Relaxed structures from a DFT study of randomly placed Si atoms on W sites in W (Im-3m); 6.0 per 100 lattice sites

They can include metastable forms, forms that only their symmetry keeps from distorting, and reference structures, such as a clean host or a free molecule. Many lattices were held, and may come from another functional. Learned potentials proposed many of the starting structures, and made any amorphous part.

A periodic cell (12 Si and 188 W atoms), relaxed in PBEsol with the lattice free:
200
Lattice="-3.1349 -6.2732 -12.5389 3.1308 -12.5221 6.2584 -14.0847 -1.564 4.6943" pbc="T T T"
W -4.706 -7.874 -10.982
W -6.272 -9.404 -9.407
W -3.127 -9.413 -9.404
W -6.264 -6.281 -9.405
W -3.128 -6.281 -9.417
W -4.7 -10.967 -7.865
W -1.571 -14.098 -7.829
W -7.84 -10.995 -7.842
W -1.567 -10.969 -7.842
W -14.09 -7.869 -7.839
W -10.959 -7.836 -7.847
W -7.83 -7.847 -7.839
W -4.702 -7.824 -7.844
W -1.57 -7.836 -7.839
W -4.701 -4.683 -7.842
W -6.261 -15.664 -6.29
W -3.134 -15.669 -6.311
W -12.54 -12.555 -6.289
W -9.404 -12.529 -6.278
W -6.261 -12.53 -6.271
W -3.134 -12.537 -6.28
W -15.666 -9.403 -6.281
W -12.519 -9.409 -6.269
W -9.393 -9.4 -6.265
W -6.27 -9.399 -6.274
W -3.135 -9.402 -6.263
W -12.53 -6.271 -6.274
W -9.39 -6.272 -6.257
W -6.26 -6.271 -6.266
W -3.129 -6.263 -6.28
W -1.594 -17.25 -4.718
W -7.802 -17.235 -4.709
Si -4.706 -17.215 -4.728
W -14.091 -14.098 -4.725
W -10.964 -14.093 -4.719
W -7.83 -14.102 -4.745
W -4.703 -14.127 -4.714
W -1.57 -14.108 -4.69
W -14.084 -10.967 -4.74
W -10.956 -10.961 -4.716
W -7.827 -10.966 -4.708
W -4.696 -10.982 -4.717
W -1.572 -10.972 -4.707
W -14.086 -7.831 -4.706
W -10.961 -7.82 -4.715
W -7.832 -7.827 -4.709
W -4.698 -7.834 -4.702
W -1.556 -7.835 -4.706
W -7.842 -4.695 -4.717
W -4.701 -4.696 -4.711
W -1.553 -4.696 -4.685
W -9.4 -18.795 -3.157
W -12.523 -15.664 -3.153
W -9.398 -15.672 -3.152
W -3.143 -15.674 -3.167
W 0.004 -15.673 -3.153
W -3.135 -3.105 -3.153
W -6.274 -18.804 -3.141
W -6.272 -15.665 -3.146
W -12.523 -12.53 -3.145
W -9.393 -12.541 -3.143
W -6.263 -12.531 -3.142
W -3.131 -12.532 -3.142
W -0.008 -12.531 -3.119
W -12.522 -9.393 -3.127
W -9.397 -9.403 -3.11
W -6.263 -9.39 -3.135
W -3.125 -9.391 -3.131
W -15.654 -6.266 -3.135
W -12.523 -6.271 -3.127
W -9.393 -6.264 -3.095
W -6.265 -6.262 -3.134
W -3.141 -6.265 -3.15
W -6.253 -3.127 -3.132
W -14.092 -17.236 -1.589
W -10.96 -17.245 -1.577
W -7.83 -17.23 -1.559
W -4.704 -17.237 -1.606
Si -1.62 -14.16 -1.636
W -14.09 -14.104 -1.584
W -10.958 -14.11 -1.577
W -7.813 -14.106 -1.591
W -4.679 -14.102 -1.579
W -14.091 -10.964 -1.584
W -10.962 -10.981 -1.584
W -7.82 -10.973 -1.577
W -4.691 -10.966 -1.574
W -1.564 -10.954 -1.569
W -14.084 -7.823 -1.577
W -10.95 -7.828 -1.573
W -7.824 -7.83 -1.572
W -4.683 -7.825 -1.553
W -1.558 -7.799 -1.569
W -14.088 -4.69 -1.577
W -10.961 -4.695 -1.584
W -7.815 -4.689 -1.58
W -4.663 -4.694 -1.572
Si -1.568 -4.692 -1.627
W -1.565 -1.595 -1.569
W -12.543 -18.79 -0.025
W -12.529 -15.663 -0.01
W -6.265 -15.657 -0.013
W -3.13 -15.659 -0.014
W -9.399 -15.648 -0.019
W -0.009 -15.631 -0.022
W -12.53 -12.535 -0.006
W -9.397 -12.504 0
W -6.255 -12.53 -0.012
W -3.101 -12.52 -0.012
Si 0.039 -12.476 0.037
W -12.487 -9.393 0.001
Si -9.384 -9.441 -0.004
W -6.288 -9.394 -0.009
W -3.135 -9.39 -0.001
W -0.005 -9.409 0.024
W -12.488 -6.252 -0.004
W -6.294 -6.264 -0.01
W -3.136 -6.261 -0.01
W -0.002 -6.271 -0.008
Si -9.381 -6.22 0.002
W -9.393 -3.15 -0.004
W -6.264 -3.133 -0.004
W -3.118 -3.142 -0.008
W 0.005 -3.14 -0.01
W 0 0 -0.003
W -7.827 -14.118 1.549
W -1.562 -14.079 1.534
W -14.082 -7.83 1.545
W -14.076 -4.692 1.542
W -10.933 -17.215 1.559
Si -7.829 -17.219 1.569
W -10.959 -14.092 1.562
W -4.693 -14.088 1.555
W 1.569 -14.077 1.558
W -14.079 -10.955 1.576
W -10.963 -10.976 1.566
W -7.814 -10.979 1.567
W -4.693 -10.958 1.553
W -1.563 -10.941 1.569
W -10.949 -7.827 1.564
W -7.822 -7.833 1.564
W -4.684 -7.824 1.579
W -1.565 -7.792 1.564
W -10.958 -4.692 1.577
W -7.806 -4.696 1.571
W -4.657 -4.691 1.56
Si -1.584 -4.715 1.614
W -7.824 -1.571 1.562
W -4.694 -1.548 1.558
W -12.539 -15.651 3.123
W -9.397 -15.653 3.131
W -6.255 -15.651 3.126
W -12.518 -12.518 3.135
W -9.387 -12.522 3.149
W -6.257 -12.524 3.121
W -3.127 -12.521 3.119
W 0.001 -12.492 3.102
W -12.517 -9.38 3.127
W -9.399 -9.395 3.088
W -6.266 -9.394 3.114
W -3.115 -9.395 3.116
Si 0.004 -9.38 3.121
W -12.548 -6.267 3.123
W -9.401 -6.257 3.086
W -6.271 -6.266 3.118
W -3.133 -6.271 3.136
W 0.008 -6.29 3.134
W -12.537 -3.134 3.118
W -9.387 -3.122 3.123
W -6.26 -3.135 3.129
W -10.968 -14.082 4.69
W -7.821 -14.092 4.678
W -4.682 -14.075 4.69
W -1.557 -14.093 4.687
W -7.818 -10.954 4.685
W -1.564 -10.956 4.707
W 1.567 -10.972 4.694
W -10.964 -10.94 4.688
W -4.691 -10.938 4.687
W -10.947 -7.8 4.691
W -7.807 -7.825 4.693
Si -4.692 -7.83 4.686
W -1.589 -7.831 4.696
Si -10.965 -4.696 4.684
W -7.851 -4.7 4.691
W -6.283 -12.538 6.249
W -3.131 -12.527 6.249
W 0.005 -12.522 6.235
W -9.396 -9.423 6.238
W -12.557 -6.258 6.25
W -9.39 -15.63 6.252
W -12.496 -12.503 6.262
Si -9.385 -12.521 6.262
W -12.521 -9.378 6.251
W -6.272 -9.395 6.252
W -10.959 -14.089 7.82
W -7.824 -14.088 7.826
W -10.978 -10.955 7.825
W -7.817 -10.946 7.821
W -9.39 -12.526 9.367

A periodic cell (12 Si and 188 W atoms), relaxed in PBEsol with the lattice free:
200
Lattice="0.0009 -6.2566 -12.5319 -12.5342 -6.2676 3.1393 -6.2594 12.5237 -6.2708" pbc="T T T"
W -7.85 4.7 -17.243
W -12.513 3.096 -15.67
W -9.394 3.113 -15.68
W -6.255 3.129 -15.676
W -6.264 6.263 -15.687
Si -12.523 -0.003 -15.619
W -17.248 -1.561 -14.112
W -14.111 -1.578 -14.091
W -10.954 -1.581 -14.089
W -7.823 -1.566 -14.107
W -4.688 -1.592 -14.11
W -17.224 1.566 -14.105
W -14.096 1.569 -14.098
W -10.957 1.564 -14.091
W -7.828 1.566 -14.107
W -4.695 1.553 -14.105
W -10.954 4.695 -14.118
W -7.826 4.703 -14.104
W -4.694 4.696 -14.098
W -12.532 -0.003 -12.556
W -6.265 -3.157 -12.541
W -15.656 -3.136 -12.539
W -12.52 -3.14 -12.535
W -9.395 -3.143 -12.537
W -3.125 -3.131 -12.541
W -15.664 -0.008 -12.534
W -9.393 -0.01 -12.533
W -6.259 -0.007 -12.532
W -3.122 0.001 -12.534
W -15.657 3.129 -12.531
W -12.529 3.133 -12.534
W -9.393 3.128 -12.528
W -6.264 3.13 -12.537
W -9.394 6.268 -12.528
W -6.268 6.262 -12.546
W -10.949 -7.863 -10.975
W -14.085 -7.837 -10.964
W -7.799 -7.832 -10.982
W -14.091 -4.704 -10.97
W -10.963 -4.72 -10.97
W -7.826 -4.721 -10.978
W -4.702 -4.724 -10.996
W -1.568 -4.706 -10.98
W -14.099 -1.567 -10.956
W -10.961 -1.577 -10.959
W -7.823 -1.575 -10.975
W -4.692 -1.573 -10.966
W -1.561 -1.579 -10.974
W -17.236 1.561 -10.951
W -14.099 1.566 -10.96
W -10.961 1.565 -10.96
W -7.825 1.564 -10.971
W -4.695 1.58 -10.962
W -14.098 4.702 -10.966
W -10.964 4.699 -10.981
W -7.828 4.701 -10.963
W -7.809 7.829 -10.973
Si -4.664 -7.874 -10.927
W -4.7 4.735 -10.944
W -12.52 -9.406 -9.393
W -9.379 -9.389 -9.395
W -12.526 -6.272 -9.392
W -9.39 -6.269 -9.411
W -6.263 -6.285 -9.412
W -3.131 -6.263 -9.395
W -15.663 -3.137 -9.398
W -12.527 -3.137 -9.396
W -9.385 -3.144 -9.406
W -6.262 -3.14 -9.398
W -3.133 -3.136 -9.394
W -15.661 -0.002 -9.401
W -12.53 0.001 -9.403
W -9.398 0.004 -9.386
W -6.263 -0.006 -9.393
W -3.133 -0.004 -9.399
W -18.79 3.129 -9.389
W -15.66 3.146 -9.396
W -12.525 3.139 -9.399
W -6.266 3.131 -9.401
W -9.396 3.15 -9.395
W -12.535 6.279 -9.367
W -9.401 6.297 -9.398
W -6.273 6.285 -9.407
W -6.288 9.424 -9.401
W -10.964 -7.83 -7.836
W -7.831 -7.834 -7.833
W -14.098 -4.706 -7.823
W -10.958 -4.695 -7.827
W -7.826 -4.707 -7.824
W -4.699 -4.702 -7.846
W -1.572 -4.698 -7.839
W -14.099 -1.564 -7.821
W -10.965 -1.561 -7.823
W -7.824 -1.57 -7.835
W -4.696 -1.561 -7.827
W -1.561 -1.564 -7.836
Si -17.226 1.575 -7.823
W -14.127 1.57 -7.82
W -10.979 1.57 -7.828
W -7.831 1.577 -7.837
W -4.693 1.587 -7.819
W -17.24 4.694 -7.82
W -14.109 4.698 -7.842
W -10.948 4.696 -7.844
W -7.8 4.71 -7.834
Si -4.703 4.712 -7.839
W -7.827 7.841 -7.834
W -10.956 7.851 -7.838
W -12.537 -9.397 -6.26
W -9.396 -6.264 -6.259
W -6.26 -6.25 -6.252
W -15.658 -3.135 -6.257
W -12.525 -3.121 -6.257
W -9.4 -3.128 -6.256
W -6.268 -3.122 -6.252
W -15.653 0.007 -6.258
W -12.521 0.02 -6.26
W -6.26 -0.004 -6.251
W -3.13 0.001 -6.262
W -9.41 3.14 -6.255
W -6.269 3.13 -6.268
W -3.12 3.128 -6.26
W -15.675 3.156 -6.257
W -12.536 3.171 -6.26
Si -12.525 6.275 -6.323
W -9.436 6.269 -6.272
W -6.282 6.275 -6.271
W -9.401 9.387 -6.283
W -6.269 9.402 -6.283
W -12.529 -6.258 -6.241
W -3.138 -3.126 -6.248
W -9.391 0.006 -6.24
W -15.633 6.272 -6.248
W -10.967 -7.828 -4.684
W -14.093 -4.69 -4.686
W -10.966 -4.695 -4.68
W -7.84 -4.69 -4.685
W -4.698 -4.692 -4.704
W -14.12 -1.558 -4.684
W -10.976 -1.563 -4.674
W -7.826 -1.553 -4.697
W -4.701 -1.556 -4.684
W -1.577 -1.568 -4.701
W -17.226 1.556 -4.725
W -14.096 1.567 -4.694
W -10.957 1.568 -4.698
W -7.817 1.58 -4.706
W -4.695 1.569 -4.684
W -1.57 1.565 -4.696
W -17.242 4.711 -4.716
W -14.098 4.701 -4.7
W -10.964 4.712 -4.702
W -7.817 4.7 -4.707
W -4.679 4.695 -4.729
W -14.081 7.813 -4.701
W -10.98 7.826 -4.696
W -7.833 7.825 -4.711
W -4.7 7.831 -4.724
Si -9.356 0.035 -3.163
W -12.546 -6.268 -3.097
W -9.412 -6.249 -3.117
W -12.52 -3.143 -3.111
W -9.388 -3.107 -3.118
W -6.247 -3.115 -3.121
Si -3.152 -3.124 -3.111
W -15.661 0.01 -3.127
W -12.506 0.005 -3.128
W -6.263 0.007 -3.109
W -3.132 -0.015 -3.132
W -15.665 3.141 -3.143
W -9.4 3.119 -3.139
W -6.257 3.133 -3.134
W -3.12 3.122 -3.141
W -12.529 3.164 -3.138
W -9.424 6.24 -3.139
W -15.633 6.271 -3.139
W -6.273 6.262 -3.141
W -7.843 -4.686 -1.562
W -14.071 -1.574 -1.561
W -7.868 -1.562 -1.559
W -1.593 -1.558 -1.562
W -14.096 1.546 -1.571
W -10.958 1.544 -1.576
W -7.815 1.559 -1.58
Si -4.641 1.615 -1.616
W -1.579 1.556 -1.571
W -10.967 -4.697 -1.525
Si -10.999 -1.641 -1.507
W -4.732 -1.53 -1.528
Si -12.589 -6.306 -0.016
W -12.527 -3.175 0.018
W -9.385 -3.14 0.019
W -6.257 -3.149 0.01
W -15.66 -0.009 0
W -12.515 -0.026 0.002
W -9.388 -0.017 -0.03
Si -6.3 -0.022 -0.033
W -3.191 -0.003 -0.005
Si -10.913 -4.665 1.61
W -12.529 -6.268 3.099

A periodic cell (12 Si and 188 W atoms), relaxed in PBEsol with the lattice free:
200
Lattice="-0.0022 12.5319 6.2756 -0.0005 6.2576 -12.5345 -15.6476 0.0025 0.0007" pbc="T T T"
W -3.127 6.26 -12.529
W -14.074 7.818 -10.977
W -10.946 7.825 -10.965
W -7.817 7.833 -10.97
W -1.566 7.813 -10.974
W -4.696 7.859 -10.961
Si -15.602 9.338 -9.461
W -9.394 6.25 -9.396
W -15.641 6.276 -9.398
W -12.521 6.257 -9.398
W -6.258 6.262 -9.372
W -3.126 6.27 -9.394
W -12.54 9.398 -9.396
W -9.402 9.389 -9.396
W -6.259 9.387 -9.384
W -3.106 9.393 -9.386
W -9.394 12.52 -9.392
W -6.259 12.528 -9.388
W -3.115 12.51 -9.379
W -0.016 12.492 -9.382
W -14.088 4.695 -7.835
W -10.958 4.706 -7.829
W -7.828 4.698 -7.839
W -4.69 4.692 -7.824
W -1.562 4.707 -7.826
W -14.083 7.823 -7.843
W -10.955 7.834 -7.832
W -7.827 7.834 -7.832
W -4.688 7.84 -7.823
W -1.56 7.843 -7.832
W -14.14 10.952 -7.83
W -10.96 10.956 -7.832
W -7.813 10.965 -7.835
W -4.677 10.968 -7.836
Si -1.599 10.954 -7.831
W -14.102 14.072 -7.822
W -10.958 14.079 -7.835
W -7.823 14.088 -7.834
W -4.686 14.082 -7.832
W -1.553 14.062 -7.808
W -15.622 3.134 -6.257
W -9.415 3.133 -6.265
W -3.125 3.139 -6.264
W -6.272 3.152 -6.269
W -12.514 6.252 -6.255
W -9.37 6.264 -6.261
Si -6.255 6.276 -6.263
W -3.15 6.271 -6.273
W -0.012 6.27 -6.265
W -12.524 9.405 -6.266
W -9.387 9.397 -6.263
W -6.263 9.377 -6.256
W -3.121 9.408 -6.275
W -0.007 9.412 -6.283
W -12.546 12.542 -6.278
W -6.26 12.513 -6.257
W -15.629 15.644 -6.255
Si -12.517 15.643 -6.25
W -9.421 15.657 -6.26
W -6.274 15.651 -6.258
W -3.125 15.667 -6.252
W -12.524 18.778 -6.261
W -0.007 18.783 -6.259
Si -15.614 12.55 -6.234
W -9.409 12.528 -6.239
W -3.08 12.536 -6.248
W -6.259 18.781 -6.249
W -14.092 4.712 -4.697
W -10.947 4.706 -4.691
W -7.817 4.7 -4.691
W -4.692 4.704 -4.665
W -1.567 4.707 -4.694
W -14.088 7.836 -4.703
W -10.961 7.832 -4.699
W -7.824 7.823 -4.687
W -4.689 7.841 -4.674
W -1.569 7.836 -4.695
W -14.094 10.972 -4.699
W -10.959 10.952 -4.702
W -7.817 10.964 -4.705
W -4.683 10.969 -4.713
W -1.556 10.985 -4.711
W -14.105 14.094 -4.7
W -10.962 14.09 -4.699
W -7.806 14.096 -4.697
W -4.671 14.097 -4.695
W -14.088 17.222 -4.695
W -10.954 17.229 -4.694
W -7.826 17.231 -4.69
W -4.699 17.242 -4.692
W -1.57 17.208 -4.686
Si -1.614 14.154 -4.627
W -12.514 3.138 -3.154
W -15.646 3.138 -3.118
W -9.39 3.143 -3.134
W -6.266 3.124 -3.147
W -3.118 3.119 -3.149
W -12.521 6.267 -3.1
W -9.387 6.274 -3.126
W -6.254 6.269 -3.143
W -3.138 6.27 -3.141
W -0.003 6.267 -3.128
W -12.527 9.404 -3.131
W -9.395 9.41 -3.132
W -6.264 9.405 -3.141
W -3.122 9.407 -3.144
W -0.002 9.397 -3.139
W -15.636 12.542 -3.136
W -12.492 12.533 -3.138
Si -9.409 12.544 -3.134
W -6.283 12.532 -3.129
W -3.138 12.541 -3.122
W -9.4 15.637 -3.124
W -12.515 15.66 -3.126
W -6.271 15.665 -3.119
W -3.15 15.682 -3.108
W -0.002 15.678 -3.119
W -14.084 1.562 -1.566
W -10.954 1.566 -1.561
W -7.822 1.573 -1.566
W -4.69 1.594 -1.563
W -1.563 1.563 -1.568
Si -4.685 4.647 -1.61
W -14.106 4.697 -1.567
W -10.932 4.698 -1.564
W -7.768 4.703 -1.562
W -1.619 4.697 -1.565
W -14.104 7.84 -1.57
W -10.931 7.829 -1.569
W -7.776 7.822 -1.558
W -1.613 7.822 -1.559
Si -4.699 7.887 -1.562
W -4.69 10.943 -1.572
W -14.094 10.975 -1.568
W -10.965 10.962 -1.561
W -7.818 10.952 -1.56
W -1.567 10.962 -1.569
W -14.088 14.1 -1.559
W -10.955 14.096 -1.552
W -7.821 14.095 -1.559
W -4.694 14.083 -1.561
W -1.566 14.104 -1.578
W -9.391 0.005 -0.001
W -9.387 3.141 0.002
W -6.252 3.131 0.013
W -3.125 3.128 0.013
W 0 3.13 0.017
W -12.518 3.153 -0.006
W -3.138 6.248 -0.01
W -15.634 6.256 0.01
Si -12.535 6.258 0.011
W -9.404 6.263 0.003
W -6.245 6.258 -0.012
W -12.518 9.384 0.009
W -9.389 9.39 0
W -6.267 9.41 0.008
W -3.124 9.407 0.011
W -0.003 9.386 0
W -15.647 12.525 0.002
W -12.521 12.538 0
W -9.394 12.525 -0.016
W -6.261 12.542 0.003
W -3.129 12.534 0.012
Si -12.516 15.66 0
W -4.687 7.783 1.543
W -14.109 4.691 1.569
W -10.94 4.703 1.571
W -7.78 4.705 1.567
Si -4.687 4.697 1.619
W -1.603 4.694 1.569
W -14.098 7.82 1.571
W -10.954 7.834 1.568
W -7.809 7.824 1.564
W -1.579 7.81 1.572
W -4.697 10.948 1.568
W -14.087 10.955 1.565
W -10.954 10.964 1.568
W -7.827 10.961 1.574
W -1.563 10.953 1.574
W -14.089 14.092 1.581
W -10.954 14.097 1.586
W -7.823 14.092 1.571
W -4.697 14.091 1.57
W -1.57 14.092 1.563
W -12.531 6.259 3.116
W -9.397 9.395 3.134
W -6.256 9.394 3.141
W -3.127 9.387 3.139
W -0.002 9.378 3.134
W -15.643 12.525 3.143
W -12.521 12.527 3.138
W -9.397 12.534 3.133
W -6.264 12.527 3.138
W -3.127 12.52 3.144
W -12.53 9.385 3.159
W -14.095 10.965 4.7
W -10.952 10.962 4.699
W -7.816 10.965 4.709
W -4.688 10.968 4.711
W -1.569 10.95 4.713
